Relaxed structures from a DFT study of the etch step F2(g) → F (on 1 Al) + F (on 1 N) (F2 breaking its F-F bond) on bare AlN(10-10)

They can include metastable forms, forms that only their symmetry keeps from distorting, and reference structures, such as a clean host or a free molecule. Many lattices were held, and may come from another functional. Learned potentials proposed many of the starting structures, and made any amorphous part.

A slab (48 Al, 2 F and 48 N atoms), relaxed in r2SCAN+rVV10 with the first 48 atoms held:
98
Lattice="10.556 0 0 -4.6852 8.7729 0 0 0 25" pbc="T T F"
N 8.3 0.931 6.001
N 0.482 2.393 6
N 3.22 3.856 6
N 5.958 5.318 6
N -1.861 6.78 6
N 0.877 8.242 6
Al 1.306 0.851 6.201
Al 4.044 2.313 6.201
Al 6.782 3.775 6.202
Al -1.037 5.237 6.201
Al 1.701 6.699 6.201
Al 4.439 8.161 6.201
Al 6.656 0.716 6.763
N 3.024 0.928 6.84
Al -1.162 2.178 6.763
N 5.762 2.39 6.84
Al 1.576 3.64 6.763
N -2.057 3.853 6.84
Al 4.313 5.102 6.763
N 0.681 5.315 6.84
Al -3.505 6.564 6.763
N 3.419 6.777 6.84
Al -0.767 8.026 6.763
N -4.399 8.239 6.84
N 6.92 0.221 8.64
N -0.898 1.683 8.64
N 1.84 3.146 8.64
N 4.577 4.608 8.64
N -3.241 6.07 8.64
N -0.503 7.532 8.64
Al -0.009 0.019 8.68
Al 2.728 1.482 8.68
Al 5.466 2.944 8.681
Al -2.352 4.406 8.681
Al 0.386 5.868 8.68
Al 3.124 7.33 8.68
Al 5.277 0.003 9.512
N 1.644 0.218 9.535
Al 8.015 1.465 9.512
N 4.381 1.68 9.535
Al 0.197 2.927 9.512
N 7.119 3.143 9.536
Al 2.934 4.389 9.512
N -0.699 4.605 9.535
Al 5.673 5.851 9.512
N 2.039 6.067 9.535
Al -2.146 7.314 9.512
N 4.777 7.529 9.535
Al 1.365 0.739 11.33
N 8.292 0.948 11.325
Al 4.111 2.196 11.336
N 0.471 2.413 11.323
Al 6.839 3.663 11.345
N 3.209 3.871 11.325
Al -0.977 5.125 11.343
N 5.95 5.343 11.327
Al 1.761 6.59 11.345
N -1.87 6.796 11.314
Al 4.498 8.04 11.336
N 0.859 8.262 11.327
Al 6.633 0.748 12.182
N 3.007 0.939 12.203
Al -1.188 2.226 12.174
N 5.745 2.414 12.216
Al 1.548 3.689 12.174
N 8.48 3.883 12.211
Al 4.297 5.138 12.182
N 0.665 5.348 12.211
Al -3.498 6.588 12.205
N 3.407 6.803 12.215
Al -0.792 8.034 12.205
N -4.4 8.258 12.203
N 6.931 0.197 14.022
Al 2.815 1.504 13.999
N 9.67 1.65 14.007
N 1.859 3.117 14.007
N 4.591 4.584 14.022
N -3.215 6.079 14.027
N -0.525 7.515 14.027
Al 5.794 8.731 13.999
Al 5.489 2.912 14.096
Al -2.335 4.387 14.093
Al 0.391 5.843 14.093
Al 3.136 7.293 14.096
Al 5.209 0.098 14.668
N 1.646 0.214 14.741
Al 7.949 1.587 14.658
Al 0.143 3.028 14.672
Al 2.869 4.511 14.657
Al 5.631 5.96 14.669
N 7.13 3.132 14.847
N -0.68 4.569 14.823
N 2.041 6.051 14.846
N 4.396 1.656 14.852
N 4.788 7.503 14.852
Al -2.128 7.28 14.979
F 1.275 0.913 16.022
F -2.005 7.051 16.615
